Relaxed structures: Pnma PtSi(100) on P-3m1 CaMg2As2(0001)

6 cells of PtSi(100) on 8 of CaMg2As2(0001), with [010] along [1-100]; the film is strained by +4.1% and −2.5% in the plane and −0.7% along its normal. The learned potential PET-MAD placed the film on the substrate, for up to three pairs of terminations. DFT then relaxed up to 6 Å on each side of the interface, with the rest of the substrate held and the rest of the film rigid, and the same atoms of each slab alone.

The interface (48 As, 24 Ca, 48 Mg, 60 Pt and 60 Si atoms), relaxed in r2SCAN+rVV10:
240
Lattice="0 7.5092 0 -17.3418 0 0 0 0 48" pbc="T T F"
Mg -15.177 1.256 7.149
Mg -10.841 1.256 7.149
Mg -6.506 1.256 7.149
Mg -2.171 1.256 7.149
Mg -13.009 5.011 7.149
Mg -8.674 5.011 7.149
Mg -4.338 5.011 7.149
Mg -0.003 5.011 7.149
As -13.008 2.506 7.768
As -8.673 2.506 7.768
As -4.337 2.506 7.768
As -0.002 2.506 7.768
As -15.176 6.261 7.768
As -10.84 6.261 7.768
As -6.505 6.261 7.768
As -2.17 6.261 7.768
Ca -17.338 0.004 9.602
Ca -13.003 0.004 9.602
Ca -8.667 0.004 9.602
Ca -4.332 0.004 9.602
Ca -15.171 3.759 9.602
Ca -10.835 3.759 9.602
Ca -6.5 3.759 9.602
Ca -2.164 3.759 9.602
As -15.174 1.251 11.35
As -10.838 1.251 11.35
As -6.503 1.251 11.35
As -2.167 1.251 11.35
As -13.006 5.006 11.35
As -8.671 5.006 11.35
As -4.335 5.006 11.35
As 0 5.006 11.35
Mg -13.006 2.503 12.168
Mg -8.671 2.503 12.168
Mg -4.335 2.503 12.168
Mg 0 2.503 12.168
Mg -15.174 6.258 12.168
Mg -10.839 6.258 12.168
Mg -6.503 6.258 12.168
Mg -2.168 6.258 12.168
Mg -15.174 1.252 14.07
Mg -10.839 1.252 14.07
Mg -6.503 1.252 14.07
Mg -2.168 1.252 14.07
Mg -13.006 5.006 14.07
Mg -8.671 5.006 14.07
Mg -4.335 5.006 14.07
Mg 0 5.006 14.07
As -13.006 2.503 14.889
As -8.671 2.503 14.889
As -4.335 2.503 14.889
As 0 2.503 14.889
As -15.174 6.258 14.889
As -10.839 6.258 14.889
As -6.503 6.258 14.889
As -2.168 6.258 14.889
Ca -13.006 0 16.669
Ca -8.671 0 16.669
Ca -4.335 0 16.669
Ca 0 0 16.669
Ca -15.174 3.755 16.669
Ca -10.839 3.755 16.669
Ca -6.503 3.755 16.669
Ca -2.168 3.755 16.669
As -15.174 1.252 18.449
As -10.839 1.252 18.449
As -6.503 1.252 18.449
As -2.168 1.252 18.449
As -13.006 5.006 18.449
As -8.671 5.006 18.449
As -4.335 5.006 18.449
As 0 5.006 18.449
Mg -13.006 2.503 19.267
Mg -8.671 2.503 19.267
Mg -4.335 2.503 19.267
Mg 0 2.503 19.267
Mg -15.174 6.258 19.267
Mg -10.839 6.258 19.267
Mg -6.503 6.258 19.267
Mg -2.168 6.258 19.267
Mg -15.174 1.252 21.17
Mg -10.839 1.252 21.17
Mg -6.503 1.252 21.17
Mg -2.168 1.252 21.17
Mg -13.006 5.006 21.17
Mg -8.671 5.006 21.17
Mg -4.335 5.006 21.17
Mg 0 5.006 21.17
As -13.004 2.486 21.991
As -8.683 2.524 21.965
As -4.326 2.513 21.977
As -0.002 2.501 22.007
As -6.516 6.237 21.987
As -2.158 6.243 22.005
As -15.19 6.267 21.965
As -10.819 6.259 21.995
Ca -8.698 0.089 23.687
Ca -6.514 3.74 23.682
Ca -13.069 7.506 23.721
Ca -4.302 7.463 23.735
Ca -10.839 3.697 23.763
Ca -15.168 3.771 23.782
Ca -2.161 3.752 23.793
Ca -17.332 7.498 23.835
As -6.498 1.21 25.091
As -12.956 4.987 25.169
As -2.29 1.176 25.524
As -10.758 1.298 25.52
As -4.438 5.046 25.549
As -17.138 5.009 25.576
As -15.276 1.249 25.696
Mg -4.509 2.492 26.14
Mg -11.048 6.345 26.137
As -8.776 4.861 26.202
Mg -0.374 2.612 26.414
Mg -6.725 6.631 26.634
Mg -13.106 2.787 26.741
Mg -1.804 6.334 26.801
Mg -7.833 2.451 26.86
Mg -14.016 6.557 26.948
Si -10.353 1.053 27.884
Si -16.295 4.792 27.899
Si -4.436 4.814 27.923
Si -16.008 1.011 27.991
Si -10.322 4.666 28.099
Si -4.601 0.91 28.282
Pt -5.711 2.932 28.822
Pt -11.528 6.612 28.798
Pt -8.014 4.729 28.945
Pt -17.324 6.707 28.929
Pt -8.087 0.982 29.025
Pt -2.288 0.961 28.977
Pt -11.539 2.841 28.956
Pt -17.301 2.852 28.956
Pt -13.957 4.722 28.977
Pt -2.252 4.787 29.018
Pt -5.743 6.52 29.017
Pt -13.797 0.943 29.057
Si -15.049 2.818 29.809
Si -9.254 2.858 29.844
Si -3.437 2.905 29.787
Si -15.076 6.619 29.829
Si -9.296 6.612 29.757
Si -3.436 6.596 29.886
Si -12.142 4.801 30.641
Si -12.074 1.027 30.731
Si -6.325 1.039 30.692
Si -0.536 1.04 30.722
Si -6.313 4.751 30.711
Si -0.515 4.79 30.703
Pt -16.578 2.938 31.728
Pt -5.011 2.914 31.673
Pt -10.807 2.955 31.721
Pt -16.59 6.684 31.734
Pt -10.79 6.672 31.665
Pt -5.029 6.697 31.744
Pt -14.341 1.09 31.835
Pt -8.576 1.083 31.813
Pt -2.805 1.075 31.788
Pt -14.35 4.845 31.803
Pt -8.58 4.82 31.75
Pt -2.792 4.825 31.822
Si -13.082 6.697 32.639
Si -7.31 2.943 32.655
Si -1.538 2.928 32.651
Si -13.099 2.96 32.65
Si -7.336 6.684 32.659
Si -1.544 6.702 32.658
Si -16.029 1.008 33.526
Si -10.248 1.008 33.526
Si -4.468 1.008 33.526
Si -16.029 4.762 33.526
Si -10.248 4.762 33.526
Si -4.468 4.762 33.526
Pt -13.73 1.017 34.533
Pt -7.949 1.017 34.533
Pt -2.168 1.017 34.533
Pt -17.3 2.896 34.469
Pt -11.52 2.896 34.469
Pt -5.739 2.896 34.469
Pt -13.73 4.771 34.533
Pt -7.949 4.771 34.533
Pt -2.168 4.771 34.533
Pt -17.3 6.651 34.469
Pt -11.52 6.651 34.469
Pt -5.739 6.651 34.469
Si -15 2.9 35.471
Si -9.219 2.9 35.471
Si -3.439 2.9 35.471
Si -15 6.654 35.471
Si -9.219 6.654 35.471
Si -3.439 6.654 35.471
Si -12.16 1.021 36.366
Si -6.38 1.021 36.366
Si -0.599 1.021 36.366
Si -12.16 4.776 36.366
Si -6.38 4.776 36.366
Si -0.599 4.776 36.366
Pt -16.669 2.9 37.21
Pt -10.888 2.9 37.21
Pt -5.107 2.9 37.21
Pt -16.669 6.655 37.21
Pt -10.888 6.655 37.21
Pt -5.107 6.655 37.21
Pt -14.461 1.024 37.306
Pt -8.68 1.024 37.306
Pt -2.9 1.024 37.306
Pt -14.461 4.779 37.306
Pt -8.68 4.779 37.306
Pt -2.9 4.779 37.306
Si -13.158 2.901 38.323
Si -7.377 2.901 38.323
Si -1.597 2.901 38.323
Si -13.158 6.656 38.323
Si -7.377 6.656 38.323
Si -1.597 6.656 38.323
Si -16.001 1.019 39.217
Si -10.221 1.019 39.217
Si -4.44 1.019 39.217
Si -16.001 4.773 39.217
Si -10.221 4.773 39.217
Si -4.44 4.773 39.217
Pt -17.195 2.896 40.009
Pt -11.414 2.896 40.009
Pt -5.634 2.896 40.009
Pt -17.195 6.65 40.009
Pt -11.414 6.65 40.009
Pt -5.634 6.65 40.009
Pt -13.717 1.02 40.11
Pt -7.936 1.02 40.11
Pt -2.155 1.02 40.11
Pt -13.717 4.775 40.11
Pt -7.936 4.775 40.11
Pt -2.155 4.775 40.11
Si -14.936 2.898 40.872
Si -9.155 2.898 40.872
Si -3.375 2.898 40.872
Si -14.936 6.653 40.872
Si -9.155 6.653 40.872
Si -3.375 6.653 40.872

The strained slab of Pnma PtSi(100) alone (60 Pt and 60 Si atoms), relaxed in r2SCAN+rVV10:
120
Lattice="0 7.5092 0 -17.3418 0 0 0 0 25.92" pbc="T T F"
Si -16.159 0.878 6.553
Si -10.379 0.877 6.554
Si -4.598 0.878 6.553
Si -16.159 4.632 6.553
Si -10.378 4.632 6.553
Si -4.598 4.632 6.553
Pt -11.59 2.744 7.344
Pt -5.809 2.744 7.344
Pt -0.028 2.744 7.344
Pt -11.59 6.498 7.344
Pt -5.809 6.498 7.344
Pt -0.028 6.498 7.344
Pt -13.906 0.874 7.477
Pt -8.125 0.874 7.477
Pt -2.345 0.874 7.477
Pt -13.906 4.629 7.477
Pt -8.125 4.629 7.477
Pt -2.345 4.629 7.477
Si -15.075 2.763 8.235
Si -9.294 2.763 8.235
Si -3.513 2.763 8.235
Si -15.075 6.518 8.235
Si -9.294 6.518 8.235
Si -3.513 6.518 8.235
Si -12.106 1.065 9.117
Si -6.325 1.065 9.117
Si -0.545 1.065 9.117
Si -12.106 4.82 9.117
Si -6.325 4.82 9.117
Si -0.545 4.82 9.117
Pt -16.569 3.044 10.148
Pt -10.789 3.044 10.148
Pt -5.008 3.044 10.148
Pt -16.569 6.798 10.148
Pt -10.789 6.798 10.148
Pt -5.008 6.798 10.148
Pt -14.358 1.226 10.271
Pt -8.578 1.226 10.27
Pt -2.797 1.226 10.271
Pt -14.358 4.98 10.271
Pt -8.578 4.98 10.271
Pt -2.797 4.981 10.271
Si -13.085 3.051 11.09
Si -7.304 3.051 11.09
Si -1.523 3.051 11.09
Si -13.085 6.806 11.09
Si -7.304 6.806 11.09
Si -1.523 6.806 11.09
Si -16.037 0.997 11.986
Si -10.256 0.997 11.986
Si -4.475 0.997 11.986
Si -16.037 4.752 11.986
Si -10.256 4.752 11.986
Si -4.475 4.752 11.986
Pt -17.308 2.886 12.929
Pt -11.527 2.886 12.929
Pt -5.747 2.886 12.929
Pt -17.308 6.64 12.929
Pt -11.527 6.64 12.929
Pt -5.747 6.64 12.929
Pt -13.737 1.006 12.993
Pt -7.957 1.006 12.993
Pt -2.176 1.006 12.993
Pt -13.737 4.761 12.993
Pt -7.957 4.761 12.993
Pt -2.176 4.761 12.993
Si -15.008 2.889 13.931
Si -9.227 2.889 13.931
Si -3.446 2.889 13.931
Si -15.008 6.644 13.931
Si -9.227 6.644 13.931
Si -3.446 6.644 13.931
Si -12.168 1.011 14.826
Si -6.387 1.011 14.826
Si -0.607 1.011 14.826
Si -12.168 4.765 14.826
Si -6.387 4.765 14.826
Si -0.607 4.765 14.826
Pt -16.676 2.89 15.67
Pt -10.896 2.89 15.67
Pt -5.115 2.89 15.67
Pt -16.676 6.644 15.67
Pt -10.896 6.644 15.67
Pt -5.115 6.644 15.67
Pt -14.468 1.014 15.765
Pt -8.688 1.014 15.765
Pt -2.907 1.014 15.765
Pt -14.468 4.769 15.765
Pt -8.688 4.769 15.765
Pt -2.907 4.769 15.765
Si -13.166 2.891 16.783
Si -7.385 2.891 16.783
Si -1.605 2.891 16.783
Si -13.166 6.645 16.783
Si -7.385 6.645 16.783
Si -1.605 6.645 16.783
Si -16.009 1.008 17.677
Si -10.228 1.008 17.677
Si -4.448 1.008 17.677
Si -16.009 4.763 17.677
Si -10.228 4.763 17.677
Si -4.448 4.763 17.677
Pt -17.202 2.885 18.468
Pt -11.422 2.885 18.468
Pt -5.641 2.885 18.468
Pt -17.202 6.64 18.468
Pt -11.422 6.64 18.468
Pt -5.641 6.64 18.468
Pt -13.724 1.01 18.57
Pt -7.944 1.01 18.57
Pt -2.163 1.01 18.57
Pt -13.724 4.764 18.57
Pt -7.944 4.764 18.57
Pt -2.163 4.764 18.57
Si -14.944 2.888 19.332
Si -9.163 2.888 19.332
Si -3.383 2.888 19.332
Si -14.944 6.642 19.332
Si -9.163 6.642 19.332
Si -3.383 6.642 19.332
